Relaxed structures: F-43m GaAs(110) on Cmcm Sr2Ta2O7(010)

3 cells of GaAs(110) on 3 of Sr2Ta2O7(010), with [1-1-2] along [10-1]; the film is strained by +0.7% and −1.0% in the plane and +0.3% along its normal. The learned potential PET-MAD placed the film on the substrate, for up to three pairs of terminations. DFT then relaxed up to 6 Å on each side of the interface, with the rest of the substrate held and the rest of the film rigid, and the same atoms of each slab alone.

The interface (36 As, 36 Ga, 84 O, 24 Sr and 24 Ta atoms), relaxed in r2SCAN+rVV10:
204
Lattice="3.9549 5.6893 0 -7.9098 5.6893 0 0 0 64" pbc="T T F"
O -1.976 2.858 6.923
O 1.979 2.858 6.923
O -5.932 5.657 6.935
O -1.977 5.657 6.935
O 1.978 5.657 6.935
O -1.976 8.547 6.923
Sr -3.955 4.257 7.429
Sr 0 4.257 7.429
Sr -3.955 9.946 7.429
Ta -5.931 7.107 8.042
Ta -1.976 7.107 8.042
Ta 1.979 7.107 8.042
O 0 1.422 8.405
O -3.955 7.112 8.405
O 0 7.112 8.405
O -1.98 2.824 9.764
O -5.933 5.72 9.772
O -1.978 5.72 9.772
O 1.977 5.72 9.772
O -5.935 8.513 9.764
O -1.98 8.513 9.764
Sr 0.005 1.424 11.008
Ta -5.928 4.268 10.996
Ta -1.973 4.268 10.996
Ta 1.982 4.268 10.996
Sr -3.95 7.113 11.008
Sr 0.005 7.113 11.008
O -3.955 4.267 11.205
O 0 4.267 11.205
O -3.955 9.956 11.205
O -1.977 2.845 12.486
O 1.977 2.845 12.486
O -5.932 5.689 12.486
O -1.977 5.689 12.486
O 1.977 5.689 12.486
O -1.977 8.534 12.486
O 0 1.422 13.768
O -3.955 7.112 13.768
O 0 7.112 13.768
Sr -3.955 4.267 13.941
Sr 0 4.267 13.941
Sr -3.955 9.956 13.941
Ta -1.977 1.422 13.983
Ta -5.932 7.112 13.983
Ta -1.977 7.112 13.983
O -1.977 2.893 15.191
O 1.977 2.893 15.191
O -5.932 5.641 15.191
O -1.977 5.641 15.191
O 1.977 5.641 15.191
O -1.977 8.582 15.191
O -3.955 4.267 16.55
O 0 4.267 16.55
O -3.955 9.956 16.55
Ta -5.932 4.267 16.837
Ta -1.977 4.267 16.837
Ta 1.977 4.267 16.837
O -1.977 2.907 18.108
O 1.977 2.907 18.108
O -5.932 5.627 18.108
O -1.977 5.627 18.108
O 1.977 5.627 18.108
O -1.977 8.596 18.108
Sr 0 1.422 18.274
Sr -3.955 7.112 18.274
Sr 0 7.112 18.274
Sr -5.932 4.267 20.29
Sr -1.977 4.267 20.29
Sr 1.977 4.267 20.29
O 0 0.062 20.456
O 0 2.783 20.456
O -3.955 5.751 20.456
O 0 5.751 20.456
O -3.955 8.472 20.456
O 0 8.472 20.456
Ta 0 1.422 21.728
Ta -3.955 7.112 21.728
Ta 0 7.112 21.728
O -1.977 1.422 22.014
O -5.932 7.112 22.014
O -1.977 7.112 22.014
O 0 0.048 23.374
O 0 2.796 23.374
O -3.955 5.737 23.374
O 0 5.737 23.374
O -3.955 8.486 23.374
O 0 8.486 23.374
Sr -1.977 1.422 24.624
Ta -3.955 4.267 24.582
Ta 0 4.267 24.582
Sr -5.932 7.112 24.624
Sr -1.977 7.112 24.624
Ta -3.955 9.956 24.582
O -5.932 4.267 24.797
O -1.977 4.267 24.797
O 1.977 4.267 24.797
O 0 0 26.079
O -3.955 2.845 26.079
O 0 2.845 26.079
O -3.955 5.689 26.079
O 0 5.689 26.079
O -3.955 8.534 26.079
O -1.978 1.429 27.337
O -5.936 7.123 27.392
O -1.971 7.071 27.383
Sr -1.977 4.273 27.537
Ta -0.006 1.415 27.565
Sr -5.931 4.271 27.579
Sr 1.978 4.251 27.551
Ta -3.951 7.109 27.582
Ta 0.004 7.113 27.568
O -3.927 2.919 28.746
O -0.075 2.909 28.745
O -4 5.678 28.823
O 0.119 5.705 28.839
O 3.89 5.702 28.845
O -3.9 8.599 28.762
O 1.977 4.113 30.131
O -1.964 4.352 30.127
O -5.938 4.312 30.227
Ta -0.001 4.194 30.495
Ta -3.936 4.256 30.498
Ta -3.968 9.835 30.541
Sr 1.974 6.982 30.795
Sr -5.991 6.946 31.405
O -0.085 2.708 31.547
O 0.088 8.422 31.499
O 0.106 5.585 31.685
O 3.827 5.586 31.656
Sr -1.903 7.001 31.662
O -3.955 8.411 31.692
O -3.909 5.576 31.772
As 0.913 4.001 34.447
As -5.669 5.949 34.536
As -0.401 7.801 34.526
Ga -3.882 4.425 35.069
Ga 1.388 6.27 35.114
Ga -5.184 8.252 35.145
Ga -0.188 3.607 36.621
As -0.895 1.25 36.727
As -2.195 5.021 36.708
Ga -6.817 5.526 36.662
Ga -1.521 7.391 36.672
As -3.492 8.841 36.749
As 1.066 4.069 38.697
Ga -3.529 4.54 38.724
As -5.516 5.973 38.702
Ga 1.74 6.434 38.737
As -0.243 7.861 38.713
Ga -4.851 8.34 38.736
As -0.89 1.234 40.719
Ga -0.229 3.598 40.72
As -2.208 5.027 40.719
Ga -6.821 5.494 40.72
Ga -1.547 7.391 40.72
As -3.526 8.82 40.719
As 1.088 4.079 42.724
Ga -3.525 4.546 42.724
As -5.504 5.975 42.724
Ga 1.748 6.442 42.724
As -0.23 7.872 42.724
Ga -4.843 8.339 42.724
As -0.89 1.234 44.728
Ga -0.229 3.598 44.728
As -2.208 5.027 44.728
Ga -6.821 5.494 44.728
Ga -1.547 7.391 44.728
As -3.526 8.82 44.728
As 1.088 4.079 46.732
Ga -3.525 4.546 46.732
As -5.504 5.975 46.732
Ga 1.748 6.442 46.732
As -0.23 7.872 46.732
Ga -4.843 8.339 46.732
As -0.89 1.234 48.736
Ga -0.229 3.598 48.736
As -2.208 5.027 48.736
Ga -6.821 5.494 48.736
Ga -1.547 7.391 48.736
As -3.526 8.82 48.736
As 1.088 4.079 50.74
Ga -3.525 4.546 50.74
As -5.504 5.975 50.74
Ga 1.748 6.442 50.74
As -0.23 7.872 50.74
Ga -4.843 8.339 50.74
Ga -0.242 3.589 52.726
Ga -6.833 5.485 52.726
Ga -1.56 7.382 52.726
As -0.911 1.222 52.759
As -2.23 5.015 52.759
As -3.548 8.808 52.759
As 1.097 4.075 54.729
As -5.495 5.971 54.729
As -0.222 7.868 54.729
Ga -3.509 4.545 54.83
Ga 1.765 6.441 54.83
Ga -4.827 8.338 54.83
Ga -0.611 3.454 56.323
Ga -7.203 5.351 56.323
Ga -1.93 7.247 56.323
As -1.067 1.167 56.991
As -2.385 4.959 56.991
As -3.703 8.752 56.991

The strained slab of F-43m GaAs(110) alone (36 As and 36 Ga atoms), relaxed in r2SCAN+rVV10:
72
Lattice="3.9549 5.6893 0 -7.9098 5.6893 0 0 0 35.84" pbc="T T F"
As 0.929 4.006 6.666
As -5.662 5.902 6.666
As -0.389 7.799 6.666
Ga -3.89 4.396 7.337
Ga 1.384 6.293 7.336
Ga -5.208 8.189 7.337
Ga -0.193 3.593 8.823
Ga -6.784 5.489 8.823
Ga -1.511 7.385 8.823
As -0.862 1.226 8.924
As -2.181 5.019 8.924
As -3.499 8.812 8.924
As 1.084 4.057 10.887
Ga -3.519 4.527 10.926
As -5.508 5.953 10.887
Ga 1.755 6.424 10.926
As -0.235 7.849 10.887
Ga -4.837 8.32 10.926
As -0.874 1.222 12.909
Ga -0.214 3.585 12.909
As -2.193 5.014 12.909
Ga -6.805 5.481 12.909
Ga -1.532 7.378 12.909
As -3.511 8.807 12.909
As 1.103 4.066 14.913
Ga -3.51 4.533 14.914
As -5.488 5.963 14.913
Ga 1.764 6.43 14.914
As -0.215 7.859 14.913
Ga -4.828 8.326 14.914
As -0.874 1.222 16.918
Ga -0.214 3.585 16.918
As -2.193 5.014 16.918
Ga -6.805 5.481 16.918
Ga -1.532 7.378 16.918
As -3.511 8.807 16.918
As 1.103 4.066 18.922
Ga -3.51 4.533 18.922
As -5.488 5.963 18.922
Ga 1.764 6.43 18.922
As -0.215 7.859 18.922
Ga -4.828 8.326 18.922
As -0.874 1.222 20.926
Ga -0.214 3.585 20.926
As -2.193 5.014 20.926
Ga -6.805 5.481 20.926
Ga -1.532 7.378 20.926
As -3.511 8.807 20.926
As 1.103 4.066 22.93
Ga -3.51 4.533 22.93
As -5.488 5.963 22.93
Ga 1.764 6.43 22.93
As -0.215 7.859 22.93
Ga -4.828 8.326 22.93
As -0.896 1.21 24.949
Ga -0.226 3.576 24.916
As -2.215 5.003 24.949
Ga -6.818 5.473 24.916
Ga -1.545 7.369 24.916
As -3.533 8.796 24.949
As 1.112 4.062 26.919
As -5.48 5.959 26.919
As -0.206 7.855 26.919
Ga -3.494 4.532 27.02
Ga 1.78 6.429 27.02
Ga -4.812 8.325 27.02
Ga -0.596 3.442 28.513
Ga -7.188 5.338 28.513
Ga -1.914 7.234 28.513
As -1.051 1.154 29.181
As -2.37 4.947 29.181
As -3.688 8.74 29.181
